Relaxed surfaces of Te9Ir3Au2 (Cmcm)

Miller indices refer to the conventional cell with roughly a = 12.3 Å, b = 7.1 Å, c = 16.3 Å. A slab's termination, or an adsorbate's site, needn't be the most stable one. Unless it was free, the lattice is the bulk crystal's, which may come from another functional.

A (001) slab with CO added as an adsorbate (4 Au, 1 C, 6 Ir, 1 O and 18 Te atoms), relaxed in RPBE with the first 20 atoms held:
30
Lattice="7.2343 0 0 3.6116 6.2683 0 0 0 28.0578" pbc="T T F"
Te 2.357 0.074 5.933
Te 5.965 2.197 5.933
Te 9.605 4.263 5.933
Ir 7.186 0.084 7.241
Ir 3.564 2.183 7.253
Ir 7.176 4.27 7.253
Te 4.776 0.089 8.431
Te 8.385 2.174 8.431
Te 4.76 4.281 8.433
Au 4.825 0.038 11.327
Au 8.404 2.107 11.327
Te 5.725 2.611 11.327
Te 2.937 4.197 11.327
Te 5.743 5.819 11.327
Te 4.828 0.012 14.233
Te 8.425 2.091 14.233
Te 4.827 4.165 14.231
Ir 0 0 15.487
Ir 3.626 2.096 15.487
Ir 7.22 4.173 15.487
Te 2.406 0.002 16.731
Te 6.017 2.106 16.695
Te 9.643 4.185 16.732
Te 1.777 1.393 19.741
Te 8.746 5.421 19.744
Te 5.879 2.338 19.839
Au 3.495 3.552 19.898
Au 6.018 5.01 19.899
C 5.416 3.417 24.44
O 5.514 4.244 25.218

A (001) slab with CO added as an adsorbate (4 Au, 1 C, 6 Ir, 1 O and 18 Te atoms), relaxed in RPBE with the first 19 atoms held:
30
Lattice="7.2343 0 0 3.6116 6.2683 0 0 0 28.0578" pbc="T T F"
Te 5.87 2.36 5.724
Au 3.482 3.577 5.672
Au 6.008 5.037 5.672
Te 1.767 1.418 5.837
Te 8.735 5.445 5.837
Te 2.407 0.003 8.823
Te 9.642 4.184 8.823
Te 6.017 2.107 8.857
Ir 0 0 10.071
Ir 3.626 2.096 10.071
Ir 7.22 4.173 10.071
Te 4.828 0.012 11.325
Te 8.425 2.091 11.325
Te 4.827 4.165 11.327
Au 4.825 0.038 14.231
Au 8.404 2.107 14.231
Te 5.725 2.611 14.231
Te 2.937 4.197 14.231
Te 5.743 5.819 14.231
Te 1.189 1.93 17.178
Te 4.809 4.2 17.191
Te 8.582 6.203 17.178
Ir 3.656 2.024 18.316
Ir 7.269 4.112 18.316
Ir 3.652 6.201 18.904
Te 5.928 2.263 19.71
Te 2.319 3.874 19.701
Te 6.333 6.195 19.701
C 3.65 6.203 20.767
O 3.653 6.2 21.936

A (001) slab (4 Au, 6 Ir and 18 Te atoms), relaxed in RPBE with the first 20 atoms held:
28
Lattice="7.2343 0 0 3.6116 6.2683 0 0 0 28.0578" pbc="T T F"
Te 2.357 0.074 5.933
Te 5.965 2.197 5.933
Te 9.605 4.263 5.933
Ir 7.186 0.084 7.241
Ir 3.564 2.183 7.253
Ir 7.176 4.27 7.253
Te 4.776 0.089 8.431
Te 8.385 2.174 8.431
Te 4.76 4.281 8.433
Au 4.825 0.038 11.327
Au 8.404 2.107 11.327
Te 5.725 2.611 11.327
Te 2.937 4.197 11.327
Te 5.743 5.819 11.327
Te 4.828 0.012 14.233
Te 8.425 2.091 14.233
Te 4.827 4.165 14.231
Ir 0 0 15.487
Ir 3.626 2.096 15.487
Ir 7.22 4.173 15.487
Te 2.406 0.002 16.731
Te 6.017 2.106 16.695
Te 9.643 4.185 16.732
Te 1.777 1.393 19.741
Te 8.746 5.421 19.744
Te 5.879 2.338 19.839
Au 3.495 3.552 19.898
Au 6.018 5.01 19.899

A (001) slab with CO2H added as an adsorbate (4 Au, 1 C, 1 H, 6 Ir, 2 O and 18 Te atoms), relaxed in RPBE with the first 20 atoms held:
32
Lattice="7.2343 0 0 3.6116 6.2683 0 0 0 28.0578" pbc="T T F"
Te 2.357 0.074 5.933
Te 5.965 2.197 5.933
Te 9.605 4.263 5.933
Ir 7.186 0.084 7.241
Ir 3.564 2.183 7.253
Ir 7.176 4.27 7.253
Te 4.776 0.089 8.431
Te 8.385 2.174 8.431
Te 4.76 4.281 8.433
Au 4.825 0.038 11.327
Au 8.404 2.107 11.327
Te 5.725 2.611 11.327
Te 2.937 4.197 11.327
Te 5.743 5.819 11.327
Te 4.828 0.012 14.233
Te 8.425 2.091 14.233
Te 4.827 4.165 14.231
Ir 0 0 15.487
Ir 3.626 2.096 15.487
Ir 7.22 4.173 15.487
Te 6.02 2.088 16.69
Te 6.025 6.264 16.685
Te 2.424 4.174 16.788
Te 2.406 0.364 19.542
Te 6.128 1.874 19.624
Au 7.069 4.301 20.296
Au 3.733 2.729 20.419
Te 9.292 4.173 21.896
H 6.962 2.928 22.977
C 1.554 2.501 23.344
O 7.464 2.32 23.556
O 2.406 1.866 23.9

A (001) slab with CO2H added as an adsorbate (4 Au, 1 C, 1 H, 6 Ir, 2 O and 18 Te atoms), relaxed in RPBE with the first 19 atoms held:
32
Lattice="7.2343 0 0 3.6116 6.2683 0 0 0 28.0578" pbc="T T F"
Te 5.87 2.36 5.724
Au 3.482 3.577 5.672
Au 6.008 5.037 5.672
Te 1.767 1.418 5.837
Te 8.735 5.445 5.837
Te 2.407 0.003 8.823
Te 9.642 4.184 8.823
Te 6.017 2.107 8.857
Ir 0 0 10.071
Ir 3.626 2.096 10.071
Ir 7.22 4.173 10.071
Te 4.828 0.012 11.325
Te 8.425 2.091 11.325
Te 4.827 4.165 11.327
Au 4.825 0.038 14.231
Au 8.404 2.107 14.231
Te 5.725 2.611 14.231
Te 2.937 4.197 14.231
Te 5.743 5.819 14.231
Te 4.728 0.159 17.111
Te 8.362 2.263 17.111
Te 4.704 4.398 17.111
Ir 3.494 2.274 18.337
Ir 7.146 4.381 18.348
Ir 7.158 0.15 18.358
Te 5.926 2.29 19.52
Te 2.314 0.174 19.661
Te 9.57 4.35 19.661
H 6.758 3.997 21.731
C 5.866 2.303 21.84
O 5.368 1.391 22.435
O 6.429 3.383 22.419
